Relaxed surfaces of Te5Ge2Bi4 (R-3m)

Miller indices refer to the conventional cell with roughly a = 4.3 Å, c = 63.9 Å. A slab's termination, or an adsorbate's site, needn't be the most stable one. Unless it was free, the lattice is the bulk crystal's, which may come from another functional.

A (0001) slab (4 Bi, 2 Ge and 5 Te atoms), relaxed in r2SCAN+D4 with the first 6 atoms held:
11
Lattice="4.3528 0 0 -2.1764 3.7696 0 0 0 33.1816" pbc="T T F"
Ge 0 0 12.695
Te 2.176 1.257 14.363
Ge 0 2.513 16.031
Te 0 0 17.672
Bi 2.176 1.257 19.748
Te 0 2.513 21.497
Te 0 0 7.233
Bi 2.176 1.257 8.956
Te 0 2.513 11.061
Bi 0 0 24.282
Bi 2.176 1.257 25.97

A (01-18) slab (24 Bi, 12 Ge and 30 Te atoms), relaxed in r2SCAN+D4 with the first 24 atoms held:
66
Lattice="4.3528 0 0 0 47.4486 0 0 0 24.7035" pbc="T T F"
Te 2.176 22.127 10.645
Te 2.176 45.851 10.645
Ge 0 20.084 11.076
Ge 0 43.808 11.076
Te 2.176 18.065 11.519
Te 2.176 41.79 11.519
Bi 0 15.653 11.778
Bi 0 39.377 11.778
Bi 0 10.497 12.14
Bi 0 34.221 12.14
Te 2.176 13.536 12.175
Te 2.176 37.26 12.175
Te 0 5.396 12.529
Te 0 29.121 12.529
Bi 2.176 8.436 12.563
Bi 2.176 32.16 12.563
Bi 2.176 3.28 12.926
Bi 2.176 27.004 12.926
Te 0 0.867 13.185
Te 0 24.591 13.185
Ge 2.176 22.573 13.628
Ge 2.176 46.297 13.628
Te 0 20.53 14.059
Te 0 44.254 14.059
Te 0 0.153 7.425
Te 0 19.916 7.946
Ge 2.176 45.797 7.882
Ge 2.176 21.695 7.987
Te 0 43.434 8.295
Bi 2.176 41.243 8.418
Te 0 15.394 8.489
Bi 2.176 17.439 8.603
Te 0 39.063 8.763
Bi 0 10.519 9.116
Bi 2.176 12.605 9.15
Bi 0 34.214 9.132
Bi 2.176 36.298 9.142
Te 2.176 7.267 9.2
Te 2.176 30.942 9.184
Bi 0 5.307 9.349
Bi 0 28.993 9.435
Te 2.176 26.266 9.855
Ge 0 0.731 10.032
Te 2.176 2.684 9.969
Ge 0 24.467 10.323
Ge 2.176 41.914 14.381
Te 0 16.249 14.735
Ge 2.176 18.202 14.671
Te 0 40.115 14.849
Bi 2.176 37.388 15.269
Bi 2.176 13.626 15.354
Te 0 11.666 15.503
Te 0 35.439 15.519
Bi 0 6.328 15.554
Bi 2.176 8.413 15.587
Bi 0 30.083 15.562
Bi 2.176 32.167 15.572
Te 2.176 27.318 15.941
Bi 0 1.494 16.101
Te 2.176 3.538 16.215
Bi 0 25.138 16.286
Te 2.176 22.947 16.408
Ge 0 44.686 16.716
Ge 0 20.584 16.821
Te 2.176 46.465 16.757
Te 2.176 18.78 17.279

A (1 2 -3 14) slab (32 Bi, 16 Ge and 40 Te atoms), relaxed in r2SCAN+D4 with the first 32 atoms held:
88
Lattice="11.5164 0 0 0 22.4945 0 0 0 25.304" pbc="T T F"
Ge 0 22.123 10.65
Te 9.049 1.336 10.681
Bi 6.581 3.459 10.841
Te 4.113 5.27 10.904
Bi 1.645 8.055 11.268
Bi 10.694 9.807 11.313
Te 8.226 12.592 11.678
Bi 5.758 14.403 11.741
Te 3.29 16.526 11.901
Ge 0.823 18.234 11.932
Te 4.936 0.915 12.042
Te 9.871 19.968 11.971
Ge 7.403 21.701 12.011
Bi 2.468 3.038 12.202
Te 0 4.849 12.265
Bi 9.049 7.634 12.629
Bi 6.581 9.386 12.674
Te 4.113 12.17 13.039
Bi 1.645 13.982 13.102
Te 10.694 16.105 13.262
Ge 8.226 17.813 13.293
Te 5.758 19.546 13.333
Te 0.823 0.493 13.403
Ge 3.29 21.28 13.372
Bi 9.871 2.617 13.563
Te 7.403 4.428 13.626
Bi 4.936 7.213 13.991
Bi 2.468 8.965 14.036
Te 0 11.749 14.4
Bi 9.049 13.56 14.463
Te 6.581 15.684 14.623
Ge 4.113 17.392 14.654
Te 9.124 14.066 7.479
Bi 6.583 15.501 7.586
Te 4.074 17.881 7.741
Bi 1.038 11.118 7.908
Te 5.837 2.164 8.146
Te 0.74 6.122 8.126
Te 10.77 21.288 8.141
Ge 8.012 0.41 8.23
Bi 3.042 4.377 8.32
Ge 1.528 19.473 8.27
Bi 10.089 9.324 8.463
Bi 7.588 11.121 8.826
Te 4.938 13.473 8.867
Bi 2.623 15.586 9.095
Te 0.042 17.384 9.185
Ge 4.329 0.245 9.427
Ge 9.275 19.297 9.373
Te 6.674 20.828 9.43
Te 1.752 1.934 9.492
Bi 10.524 4.187 9.516
Te 8.091 5.763 9.578
Bi 5.85 8.784 9.736
Bi 3.19 10.382 10.107
Te 0.806 13.087 10.076
Bi 9.766 14.779 10.199
Ge 4.88 18.55 10.224
Te 7.293 16.796 10.332
Te 2.408 20.377 10.713
Te 1.705 19.137 14.591
Te 8.336 0.224 14.971
Bi 5.864 2.241 15.105
Ge 10.749 20.964 15.08
Te 3.307 3.933 15.228
Bi 0.923 6.637 15.197
Bi 9.779 8.236 15.568
Te 7.538 11.257 15.726
Bi 5.106 12.833 15.788
Te 2.361 15.086 15.812
Ge 11.3 16.775 15.877
Te 8.956 18.686 15.874
Ge 6.354 20.217 15.931
Te 4.071 22.13 16.119
Bi 1.49 1.434 16.209
Te 10.692 3.546 16.437
Bi 8.041 5.899 16.478
Bi 5.54 7.696 16.841
Bi 1.071 12.643 16.984
Ge 2.585 20.041 17.034
Ge 7.618 16.61 17.074
Te 3.373 10.898 17.178
Te 9.792 14.855 17.158
Te 4.86 18.226 17.163
Bi 3.075 5.901 17.396
Te 0.039 21.634 17.563
Bi 9.046 1.519 17.718
Te 6.505 2.954 17.825

A (0 1 -1 11) slab (16 Bi, 8 Ge and 20 Te atoms), relaxed in r2SCAN+D4 with the first 22 atoms held:
44
Lattice="4.3528 0 0 2.1764 25.5507 0 0 0 24.7081" pbc="T T F"
Te 4.353 11.34 10.445
Te 4.353 15.916 10.4
Bi 2.176 13.765 10.511
Ge 2.176 9.28 10.614
Bi 4.353 21.022 10.697
Te 4.353 7.198 10.769
Bi 2.176 18.924 10.841
Ge 2.176 5.115 10.923
Bi 2.176 0.63 11.027
Te 4.353 3.056 11.093
Te 2.176 24.03 11.137
Te 2.176 9.301 13.615
Te 2.176 13.877 13.571
Bi 4.353 11.726 13.682
Ge 4.353 7.241 13.785
Te 2.176 5.158 13.939
Bi 2.176 18.983 13.867
Bi 4.353 16.884 14.011
Ge 4.353 3.076 14.094
Bi 2.176 24.141 14.197
Te 2.176 1.016 14.263
Te 4.353 21.991 14.308
Te 2.175 18.072 7.181
Te 2.177 13.351 7.382
Bi 4.352 16.108 7.42
Ge 4.352 11.521 7.656
Bi 4.353 21.275 7.698
Te 2.177 9.174 7.805
Bi 2.177 23.348 7.84
Te 2.176 0.647 8.033
Ge 4.352 7.29 8.008
Bi 4.353 2.854 8.088
Te 2.176 5.09 8.051
Bi 2.176 9.502 16.62
Ge 2.177 5.066 16.7
Te 4.353 7.266 16.657
Te 4.353 11.709 16.676
Te 4.352 3.182 16.903
Bi 2.176 14.559 16.868
Bi 4.353 16.632 17.01
Ge 2.177 0.835 17.053
Bi 4.353 21.799 17.288
Te 2.175 24.556 17.326
Te 2.177 19.834 17.528

A (1 2 -3 14) slab (32 Bi, 16 Ge and 40 Te atoms), relaxed in r2SCAN+D4 with the first 33 atoms held:
88
Lattice="11.5164 0 0 0 22.4945 0 0 0 24.9846" pbc="T T F"
Bi 9.049 1.353 10.476
Te 6.581 3.165 10.54
Bi 4.113 5.949 10.904
Bi 1.645 7.701 10.949
Te 10.694 10.486 11.313
Bi 8.226 12.297 11.377
Te 5.758 14.42 11.536
Ge 3.29 16.128 11.568
Te 0.823 17.862 11.607
Ge 9.871 19.596 11.646
Te 7.403 21.303 11.678
Bi 4.936 0.932 11.837
Te 2.468 2.743 11.901
Bi 0 5.528 12.265
Bi 9.049 7.28 12.31
Te 6.581 10.065 12.674
Bi 4.113 11.876 12.738
Te 1.645 13.999 12.898
Ge 10.694 15.707 12.929
Te 8.226 17.441 12.968
Ge 5.758 19.175 13.007
Te 3.29 20.882 13.039
Bi 0.823 0.511 13.199
Te 9.871 2.322 13.262
Bi 7.403 5.107 13.626
Bi 4.936 6.859 13.671
Te 2.468 9.644 14.036
Bi 0 11.455 14.099
Te 9.049 13.578 14.259
Ge 6.581 15.286 14.29
Te 4.113 17.02 14.329
Ge 1.645 18.753 14.369
Te 10.694 20.461 14.4
Te 0.069 11.834 7.175
Bi 9.116 13.379 7.363
Te 6.498 15.683 7.353
Te 1.615 19.033 7.586
Te 8.29 0.049 7.746
Te 3.288 4.063 7.784
Ge 10.421 20.784 7.833
Bi 5.553 2.221 7.905
Ge 4.003 17.276 7.857
Bi 0.5 6.521 8.432
Bi 9.967 8.667 8.544
Te 7.394 11.335 8.56
Bi 5.019 13.387 8.798
Te 2.509 15.247 8.884
Te 4.214 22.312 8.865
Te 10.641 3.769 9.044
Ge 0.099 17.167 8.995
Te 9.132 18.693 9.029
Ge 6.682 20.724 9.045
Bi 1.561 2.13 9.097
Bi 8.072 6.541 9.504
Bi 5.672 8.277 9.837
Ge 7.238 16.455 9.824
Te 3.325 10.951 9.934
Bi 0.798 12.588 9.881
Te 9.764 14.693 9.98
Ge 2.257 19.887 10.041
Te 4.87 18.263 10.283
Te 11.475 21.732 10.267
Bi 8.163 0.268 14.705
Te 5.679 1.964 14.721
Bi 3.255 4.689 14.996
Bi 0.688 6.279 15.12
Te 9.965 9.228 15.415
Bi 7.548 10.799 15.45
Ge 2.307 14.571 15.549
Te 11.426 16.574 15.499
Ge 8.843 18.09 15.574
Te 4.78 12.962 15.718
Te 6.534 20.019 15.695
Bi 3.935 21.798 15.794
Te 1.593 1.339 16.065
Bi 10.669 3.915 16.171
Bi 8.384 5.844 16.409
Bi 3.447 10.544 16.666
Ge 10.067 14.497 16.683
Ge 5.013 17.985 16.714
Te 7.312 16.121 16.802
Te 5.798 8.738 16.881
Te 0.724 12.737 16.853
Te 2.415 19.518 16.974
Bi 11.369 21.751 17.134
Te 8.928 0.887 17.421
Bi 6.431 3.839 17.454
Bi 4.368 5.934 17.488

A (1 2 -3 14) slab (32 Bi, 16 Ge and 40 Te atoms), relaxed in r2SCAN+D4 with the first 33 atoms held:
88
Lattice="11.5164 0 0 0 22.4945 0 0 0 24.9846" pbc="T T F"
Bi 9.049 1.353 10.476
Te 6.581 3.165 10.54
Bi 4.113 5.949 10.904
Bi 1.645 7.701 10.949
Te 10.694 10.486 11.313
Bi 8.226 12.297 11.377
Te 5.758 14.42 11.536
Ge 3.29 16.128 11.568
Te 0.823 17.862 11.607
Ge 9.871 19.596 11.646
Te 7.403 21.303 11.678
Bi 4.936 0.932 11.837
Te 2.468 2.743 11.901
Bi 0 5.528 12.265
Bi 9.049 7.28 12.31
Te 6.581 10.065 12.674
Bi 4.113 11.876 12.738
Te 1.645 13.999 12.898
Ge 10.694 15.707 12.929
Te 8.226 17.441 12.968
Ge 5.758 19.175 13.007
Te 3.29 20.882 13.039
Bi 0.823 0.511 13.199
Te 9.871 2.322 13.262
Bi 7.403 5.107 13.626
Bi 4.936 6.859 13.671
Te 2.468 9.644 14.036
Bi 0 11.455 14.099
Te 9.049 13.578 14.259
Ge 6.581 15.286 14.29
Te 4.113 17.02 14.329
Ge 1.645 18.753 14.369
Te 10.694 20.461 14.4
Te 0.077 11.837 7.17
Bi 9.129 13.394 7.375
Te 6.505 15.689 7.359
Te 1.618 19.046 7.583
Te 8.273 0.049 7.752
Te 3.275 4.049 7.773
Bi 5.55 2.216 7.903
Ge 4.017 17.283 7.85
Ge 10.435 20.816 7.864
Bi 0.545 6.541 8.396
Bi 9.99 8.67 8.528
Te 7.392 11.344 8.555
Bi 5.018 13.386 8.787
Te 2.507 15.255 8.871
Te 4.22 22.315 8.924
Ge 0.114 17.177 8.984
Te 9.142 18.706 9.031
Ge 6.681 20.708 9.046
Bi 1.531 2.145 9.106
Te 10.644 3.817 9.095
Bi 8.093 6.554 9.503
Ge 7.242 16.441 9.839
Bi 5.689 8.282 9.863
Te 3.326 10.95 9.93
Bi 0.809 12.583 9.875
Te 9.771 14.697 9.984
Ge 2.276 19.878 10.045
Te 4.864 18.255 10.286
Te 11.482 21.739 10.301
Bi 8.151 0.283 14.716
Te 5.686 1.993 14.785
Bi 3.241 4.684 14.988
Bi 0.692 6.301 15.12
Te 9.96 9.227 15.402
Bi 7.54 10.797 15.467
Ge 2.342 14.562 15.541
Te 11.42 16.57 15.503
Ge 8.86 18.066 15.58
Te 4.797 12.971 15.7
Te 6.534 20.013 15.696
Bi 3.941 21.768 15.806
Te 1.598 1.323 16.064
Bi 10.668 3.931 16.147
Bi 8.362 5.83 16.405
Bi 3.46 10.524 16.668
Ge 10.091 14.46 16.689
Ge 5.053 17.949 16.718
Te 7.319 16.121 16.814
Te 5.796 8.72 16.857
Te 0.75 12.74 16.854
Te 2.409 19.516 16.986
Bi 11.371 21.699 17.089
Te 8.947 0.871 17.429
Bi 6.439 3.755 17.426
Bi 4.357 5.835 17.508

A (1 1 -2 21) slab (24 Bi, 12 Ge and 30 Te atoms), relaxed in r2SCAN+D4 with the first 24 atoms held:
66
Lattice="7.5393 0 0 -1.2565 26.3418 0 0 0 25.15" pbc="T T F"
Bi 0 1.875 10.781
Bi 0 9.454 10.818
Te 0 17.349 11.08
Te 6.283 21.307 11.218
Te 5.026 25.265 11.356
Bi 6.283 6.818 11.618
Bi 6.283 14.397 11.655
Te 5.026 3.302 11.792
Ge 5.026 18.688 12.029
Ge 3.77 22.668 12.183
Te 5.026 11.712 12.419
Bi 3.77 0.616 12.556
Bi 3.77 8.195 12.594
Te 3.77 16.09 12.855
Te 2.513 20.048 12.993
Te 1.257 24.006 13.131
Bi 2.513 5.56 13.393
Bi 2.513 13.138 13.43
Te 1.257 2.043 13.568
Ge 1.257 17.429 13.804
Ge 0 21.409 13.958
Te 1.257 10.453 14.194
Bi 6.283 25.699 14.332
Bi 0 6.936 14.369
Te 0.32 19.657 7.502
Bi -0.109 4.622 7.565
Te 6.376 23.562 7.724
Te 6.363 1.936 7.785
Te 4.967 6.045 8.201
Bi 6.153 8.922 8.194
Bi -0.339 16.777 8.255
Ge 5.63 20.971 8.534
Ge 4.151 24.813 8.776
Te 5.112 14.327 8.929
Bi 3.81 3.097 9.136
Bi 3.987 10.647 9.283
Te 3.901 18.496 9.377
Te 2.602 22.552 9.359
Te 2.537 0.339 9.678
Bi 2.478 15.777 9.675
Bi 2.495 8.097 9.843
Ge 1.61 19.893 9.916
Ge 0.201 23.793 10.061
Te 1.218 4.634 10.202
Te 1.255 13.024 10.681
Te -0.008 14.771 14.689
Te 6.437 18.814 14.728
Te 5.067 22.745 14.86
Bi 6.271 4.326 15.163
Bi 6.233 11.7 15.225
Ge 4.95 16.041 15.343
Te 5.064 0.776 15.398
Ge 3.592 20.461 15.486
Bi 2.335 24.528 15.857
Bi 3.779 5.705 16.167
Te 5.059 9.103 16.176
Te 3.697 13.685 16.425
Te 2.453 17.552 16.427
Bi 2.366 3.111 16.662
Te 1.279 21.474 16.653
Bi 2.451 10.055 16.875
Te -0.054 25.775 16.996
Ge 1.421 15.071 17.053
Ge 0.188 19.028 17.122
Bi 0.235 4.827 17.748
Te 1.054 7.71 17.883

A (01-15) slab (12 Bi, 6 Ge and 15 Te atoms), relaxed in r2SCAN+D4 with the first 14 atoms held:
33
Lattice="4.3528 0 0 2.1764 22.3889 0 0 0 24.9428" pbc="T T F"
Te 4.353 13.074 10.419
Ge 4.353 22.227 10.476
Bi 2.176 10.065 10.848
Te 2.176 20.273 11.214
Bi 4.353 8.093 11.581
Te 2.176 5.084 12.01
Ge 4.353 18.32 11.952
Bi 4.353 3.052 12.725
Te 2.176 16.392 12.698
Te 2.176 0.707 13.349
Bi 4.353 14.047 13.322
Te 2.176 12.016 14.037
Ge 2.176 21.169 14.095
Bi 4.353 9.007 14.466
Bi 4.354 11.924 7.672
Bi 2.177 9.814 7.861
Te 4.353 21.441 7.877
Te 4.352 6.267 8.455
Ge 2.177 19.729 8.493
Bi 2.176 4.371 9.055
Te 4.353 17.381 9.272
Bi 2.177 15.256 9.578
Te 4.353 1.812 9.979
Te 4.352 19.287 14.756
Bi 2.176 6.961 14.903
Ge 2.179 17.063 15.44
Te 4.352 3.92 15.882
Bi 2.176 1.888 16.118
Te 4.352 15.296 16.118
Bi 2.178 12.642 16.936
Te 2.177 21.847 17.068
Ge 4.354 20.086 17.33
Te 4.353 10.826 17.691

A (12-38) slab (32 Bi, 16 Ge and 40 Te atoms), relaxed in r2SCAN+D4 with the first 34 atoms held:
88
Lattice="11.5164 0 0 3.2904 21.8226 0 0 0 25.5387" pbc="T T F"
Te 12.339 19.59 10.665
Ge 3.29 17.865 10.842
Te 5.758 16.167 11.024
Bi 8.226 14.04 11.13
Bi 1.645 9.427 11.279
Te 10.694 12.235 11.294
Te 6.581 4.874 11.439
Bi 4.113 7.683 11.453
Bi 9.049 3.07 11.602
Te 11.516 0.943 11.709
Ge 5.758 21.067 11.891
Te 8.226 19.342 12.068
Ge 10.694 17.617 12.245
Te 13.162 15.919 12.427
Bi 4.113 13.792 12.533
Bi 9.049 9.179 12.682
Te 6.581 11.987 12.697
Te 2.468 4.626 12.842
Bi 11.516 7.435 12.856
Bi 4.936 2.821 13.005
Te 7.403 0.695 13.112
Ge 13.162 20.819 13.294
Te 4.113 19.094 13.471
Ge 6.581 17.369 13.648
Te 9.049 15.671 13.83
Bi 11.516 13.544 13.936
Bi 4.936 8.931 14.085
Te 2.468 11.739 14.1
Te 9.871 4.378 14.245
Bi 7.403 7.187 14.259
Bi 0.823 2.573 14.408
Te 3.29 0.447 14.515
Ge 9.049 20.571 14.697
Te 11.516 18.846 14.874
Te 7.375 5.681 7.183
Bi 3.819 8.363 7.508
Te 0.878 1.71 7.604
Bi 9.685 3.916 7.551
Te 9.041 20.09 7.938
Ge 3.08 0.034 8.051
Te 3.258 5.503 8.328
Te 14.002 16.749 8.354
Ge 11.556 18.264 8.411
Te 7.522 12.909 8.504
Bi 5.106 14.518 8.541
Bi 10.122 10.288 8.577
Te 8.339 1.605 8.732
Bi 5.709 3.909 8.737
Bi 12.373 8.192 8.674
Ge 10.799 0.089 9.13
Te 5.03 19.866 9.372
Ge 7.539 18.401 9.515
Bi 5.568 9.648 9.669
Te 9.933 16.45 9.679
Bi 8.347 8.187 9.796
Te 3.322 12.574 9.835
Bi 12.458 14.605 9.844
Bi 1.656 3.404 10.132
Te 10.643 5.177 10.077
Te 4.075 1.234 10.347
Ge 9.736 21.147 10.288
Te 4.973 15.379 15.191
Ge 14.12 17.289 15.251
Bi 7.393 13.21 15.407
Te 9.922 11.436 15.461
Bi 8.107 2.008 15.695
Te 5.727 4.039 15.704
Bi 12.218 8.426 15.742
Te 10.632 0.163 15.86
Bi 3.481 6.965 15.87
Ge 4.8 20.035 16.024
Te 7.309 18.57 16.167
Ge 9.766 16.524 16.408
Bi 3.34 12.704 16.801
Te 12.226 15.008 16.807
Bi 8.192 8.421 16.865
Bi 3.942 2.095 16.998
Te 1.527 3.704 17.035
Bi 10.443 6.325 16.962
Ge 12.3 20.172 17.128
Te 5.791 11.11 17.211
Te 9.853 21.687 17.185
Ge 5.969 16.579 17.487
Te 3.298 18.346 17.601
Te 8.17 14.903 17.934
Bi 5.229 8.251 18.031
Bi 10.88 12.697 17.988
Te 1.673 10.932 18.355

A (0 2 -2 13) slab (48 Bi, 24 Ge and 60 Te atoms), relaxed in r2SCAN+D4 with the first 52 atoms held:
132
Lattice="8.7056 0 0 2.1764 45.9783 0 0 0 25.0425" pbc="T T F"
Bi 4.353 2.112 10.754
Bi 8.706 2.112 10.754
Ge 4.353 16.289 10.765
Ge 8.706 16.289 10.765
Te 2.176 33.957 10.759
Te 6.529 33.957 10.759
Te 4.353 45.057 10.945
Te 8.706 45.057 10.945
Bi 4.353 31.57 11.196
Bi 8.706 31.57 11.196
Te 2.176 14.284 11.347
Te 6.529 14.284 11.347
Bi 2.176 42.976 11.498
Bi 6.529 42.976 11.498
Te 2.176 29.489 11.749
Te 6.529 29.489 11.749
Ge 4.353 12.278 11.929
Ge 8.706 12.278 11.929
Bi 4.353 26.455 11.94
Bi 8.706 26.455 11.94
Te 4.353 40.589 11.935
Te 8.706 40.589 11.935
Te 2.176 10.298 12.521
Te 6.529 10.298 12.521
Bi 2.176 24.432 12.516
Bi 6.529 24.432 12.516
Ge 2.176 38.609 12.527
Ge 6.529 38.609 12.527
Te 4.353 21.398 12.707
Te 8.706 21.398 12.707
Bi 4.353 7.912 12.958
Bi 8.706 7.912 12.958
Te 4.353 36.603 13.109
Te 8.706 36.603 13.109
Bi 2.176 19.317 13.26
Bi 6.529 19.317 13.26
Te 2.176 5.83 13.511
Te 6.529 5.83 13.511
Bi 4.353 2.797 13.702
Bi 8.706 2.797 13.702
Te 4.353 16.93 13.697
Te 8.706 16.93 13.697
Ge 2.176 34.598 13.691
Ge 6.529 34.598 13.691
Bi 2.176 0.773 14.277
Bi 6.529 0.773 14.277
Ge 2.176 14.95 14.289
Ge 6.529 14.95 14.289
Te 4.353 32.618 14.283
Te 8.706 32.618 14.283
Te 2.176 43.718 14.469
Te 6.529 43.718 14.469
Bi 6.451 2.441 7.137
Te 4.397 35.482 7.244
Te 4.285 0.505 7.307
Te 8.602 0.473 7.264
Ge 6.528 17.368 7.701
Bi 6.532 33.248 7.764
Bi 2.269 33.418 7.829
Te 8.606 15.656 8.035
Te 4.354 31.283 7.991
Bi 8.7 44.46 8.017
Te 4.421 15.663 8.05
Te 8.708 31.094 8.235
Bi 4.339 44.096 8.164
Te 2.085 42.073 8.29
Te 6.439 42.007 8.415
Ge 6.512 13.797 8.626
Ge 2.2 13.296 8.752
Bi 2.194 28.336 8.818
Te 4.308 11.538 8.923
Bi 4.358 26.22 8.938
Bi 8.688 26.289 8.93
Bi 6.498 28.365 8.86
Te 8.723 11.574 9.117
Te 6.527 22.883 9.245
Te 2.17 22.912 9.258
Ge 4.574 39.957 9.27
Ge 8.919 39.95 9.305
Bi 6.526 9.169 9.447
Bi 2.195 9.332 9.447
Te 6.575 38.002 9.505
Bi 8.713 20.947 9.626
Bi 4.34 20.952 9.621
Te 2.131 37.964 9.625
Bi 6.529 3.968 9.806
Te 4.346 7.202 9.949
Te 8.698 7.201 9.944
Ge 4.62 36.043 9.897
Te 6.517 18.37 10.287
Ge 8.935 36.071 10.317
Bi 2.179 4.155 10.395
Te 2.178 18.319 10.385
Te 4.344 13.021 14.64
Te 8.709 13 14.739
Bi 2.179 29.881 14.929
Bi 6.54 29.979 15.004
Ge 2.219 10.795 15.296
Ge 6.528 10.765 15.292
Te 4.353 27.961 15.273
Te 8.7 27.963 15.281
Te 2.199 39.405 15.345
Te 6.501 39.374 15.313
Bi 4.533 41.611 15.319
Bi 2.177 24.706 15.524
Bi 6.522 24.682 15.523
Bi 4.338 22.616 15.665
Bi 8.714 22.625 15.673
Ge 4.35 37.58 15.684
Ge 9.095 37.339 15.815
Bi 8.813 42.292 15.775
Te 4.356 8.994 15.885
Te 8.717 8.989 15.879
Te 6.552 19.864 16.292
Bi 6.537 6.305 16.431
Te 2.157 19.844 16.444
Te 2.117 35.352 16.359
Bi 2.207 6.319 16.48
Bi 4.336 17.859 16.538
Te 6.582 35.285 16.494
Bi 8.729 17.585 16.605
Ge 8.525 33.379 16.91
Te 4.364 4.399 17.034
Ge 4.804 33.237 16.998
Te 8.725 4.466 17.094
Te 2.149 15.394 17.137
Te 6.557 15.392 17.15
Bi 1.13 0.45 17.268
Bi 6.91 1.127 17.258
Ge 8.688 13.724 17.383
Te 6.566 31.313 17.671
Bi 9.904 44.288 17.98

A (1 2 -3 14) slab (32 Bi, 16 Ge and 40 Te atoms), relaxed in r2SCAN+D4 with the first 33 atoms held:
88
Lattice="11.5164 0 0 0 22.4945 0 0 0 25.1891" pbc="T T F"
Bi 9.049 7.634 10.681
Bi 6.581 9.386 10.726
Te 4.113 12.17 11.09
Bi 1.645 13.982 11.153
Te 10.694 16.105 11.313
Ge 8.226 17.813 11.345
Te 5.758 19.546 11.384
Ge 3.29 21.28 11.423
Te 0.823 0.493 11.454
Bi 9.871 2.617 11.614
Te 7.403 4.428 11.678
Bi 4.936 7.213 12.042
Bi 2.468 8.965 12.087
Te 0 11.749 12.451
Bi 9.049 13.56 12.515
Te 6.581 15.684 12.674
Ge 4.113 17.392 12.706
Te 1.645 19.125 12.745
Te 8.226 0.072 12.816
Ge 10.694 20.859 12.784
Bi 5.758 2.196 12.975
Te 3.29 4.007 13.039
Bi 0.823 6.791 13.403
Bi 9.871 8.544 13.448
Te 7.403 11.328 13.812
Bi 4.936 13.139 13.876
Te 2.468 15.263 14.036
Ge 0 16.97 14.067
Te 9.049 18.704 14.106
Ge 6.581 20.438 14.145
Te 4.113 22.146 14.177
Bi 1.645 1.775 14.337
Te 10.694 3.586 14.4
Te 0.024 17.27 7.299
Te 6.494 20.724 7.393
Te 1.625 1.777 7.481
Te 8.207 5.756 7.564
Ge 9.255 18.734 7.613
Bi 10.508 3.844 7.701
Ge 4.197 22.306 7.698
Bi 5.466 8.267 8.168
Bi 3.387 10.362 8.326
Te 0.938 13.093 8.447
Bi 10.136 14.871 8.632
Te 9.056 1.543 8.708
Te 7.456 16.901 8.704
Te 4.074 5.54 8.833
Ge 5.222 18.663 8.799
Te 2.538 20.428 8.804
Ge 0.251 22.319 8.806
Bi 6.53 3.821 8.872
Bi 1.444 8.306 9.307
Bi 5.659 14.134 9.436
Te 8.142 12.632 9.696
Bi 10.61 10.127 9.759
Ge 1.035 17.962 9.771
Ge 7.37 21.455 9.849
Bi 2.526 3.099 9.984
Te 3.317 16.454 10.045
Te 4.872 0.954 10.144
Te 9.736 19.917 10.07
Te 11.493 4.853 10.315
Bi 8.196 6.398 14.82
Bi 5.601 7.967 14.927
Ge 7.468 16.434 15.134
Te 3.268 10.93 15.166
Bi 0.802 12.683 15.335
Te 9.848 14.829 15.287
Ge 2.38 19.706 15.366
Bi 8.953 1.022 15.546
Te 4.853 18.274 15.527
Te 11.448 21.676 15.49
Te 6.55 3.007 15.85
Bi 4.045 5.501 15.75
Bi 1.792 7.456 16.194
Ge 3.243 16.264 16.467
Ge 9.835 19.734 16.522
Bi 8.277 12.102 16.558
Te 0.788 17.798 16.621
Te 10.725 10.376 16.743
Te 5.759 14.314 16.794
Te 7.401 21.238 16.773
Bi 4.766 0.904 16.861
Te 2.32 2.477 17.112
Bi 11.346 5.431 17.164
Bi 9.349 7.606 17.321
Bi 4.306 11.96 17.748
Te 6.549 10.186 18.002

A (0 2 -2 13) slab (24 Bi, 12 Ge and 30 Te atoms), relaxed in r2SCAN+D4 with the first 26 atoms held:
66
Lattice="4.3528 0 0 2.1764 45.9783 0 0 0 24.8512" pbc="T T F"
Te 4.353 14.316 10.568
Bi 4.353 28.45 10.562
Ge 4.353 42.627 10.574
Te 2.176 25.416 10.754
Bi 2.176 11.929 11.005
Te 2.176 40.621 11.156
Bi 4.353 23.335 11.307
Te 4.353 9.848 11.558
Bi 2.176 6.814 11.749
Te 2.176 20.948 11.744
Ge 4.353 38.616 11.738
Bi 4.353 4.791 12.324
Ge 4.353 18.968 12.336
Te 2.176 36.636 12.33
Te 2.176 1.757 12.516
Bi 4.353 34.249 12.767
Te 2.176 16.962 12.918
Bi 2.176 45.654 13.069
Te 2.176 32.168 13.32
Ge 4.353 14.957 13.5
Bi 4.353 29.134 13.511
Te 4.353 43.267 13.506
Te 2.176 12.977 14.091
Bi 2.176 27.11 14.086
Ge 2.176 41.287 14.098
Te 4.353 24.077 14.277
Te 4.353 26.896 7.204
Bi 4.353 13.897 7.706
Te 2.176 11.854 7.765
Bi 2.176 25.029 7.816
Te 4.353 42.079 7.93
Te 4.353 22.322 8.437
Ge 2.176 40.299 8.401
Bi 2.176 6.686 8.736
Bi 4.353 8.803 8.699
Ge 2.176 20.502 8.998
Te 4.353 37.962 9
Te 4.353 3.228 9.078
Bi 2.176 35.769 9.309
Bi 2.176 1.275 9.431
Te 4.353 18.244 9.437
Te 4.353 33.603 9.841
Ge 2.176 16.528 9.98
Te 2.176 44.681 10.249
Bi 2.176 30.531 10.307
Te 4.353 39.347 14.593
Bi 4.353 10.235 14.849
Bi 2.176 21.881 14.984
Te 4.353 19.733 15.147
Te 2.176 8.262 15.191
Ge 2.176 37.01 15.181
Bi 4.353 5.008 15.344
Bi 2.176 2.932 15.49
Ge 2.176 17.503 15.651
Te 4.353 35.29 15.8
Te 4.353 15.699 16.153
Bi 2.176 32.551 16.313
Te 4.353 0.167 16.378
Bi 4.353 44.11 16.389
Ge 2.176 13.235 16.838
Te 4.353 30.63 16.783
Bi 4.353 25.002 17.103
Bi 2.176 27.121 17.082
Ge 4.353 39.87 17.24
Te 2.176 41.647 17.169
Te 4.353 11.549 17.506
